Relaxed crystal structures

Ge3SiTe4 (Pm-3m), relaxed in r2SCAN+rVV10:
{"group": "Pm-3m", "cell": {"a": 5.897}, "sites": [["Ge", "3c", 0, 0.5, 0.5], ["Si", "1a", 0, 0, 0], ["Te", "1b", 0.5, 0.5, 0.5], ["Te", "3d", 0.5, 0, 0]]}

SnGe3Te4 (Pm-3m), relaxed in r2SCAN+rVV10:
{"group": "Pm-3m", "cell": {"a": 6.046}, "sites": [["Ge", "3c", 0, 0.5, 0.5], ["Sn", "1a", 0, 0, 0], ["Te", "1b", 0.5, 0.5, 0.5], ["Te", "3d", 0.5, 0, 0]]}

Pb3GeTe4 (Pm-3m), relaxed in r2SCAN+rVV10:
{"group": "Pm-3m", "cell": {"a": 6.38}, "sites": [["Pb", "3c", 0, 0.5, 0.5], ["Ge", "1a", 0, 0, 0], ["Te", "1b", 0.5, 0.5, 0.5], ["Te", "3d", 0.5, 0, 0]]}

Pb3SiTe4 (Pm-3m), relaxed in r2SCAN+rVV10:
{"group": "Pm-3m", "cell": {"a": 6.359}, "sites": [["Pb", "3c", 0, 0.5, 0.5], ["Si", "1a", 0, 0, 0], ["Te", "1b", 0.5, 0.5, 0.5], ["Te", "3d", 0.5, 0, 0]]}
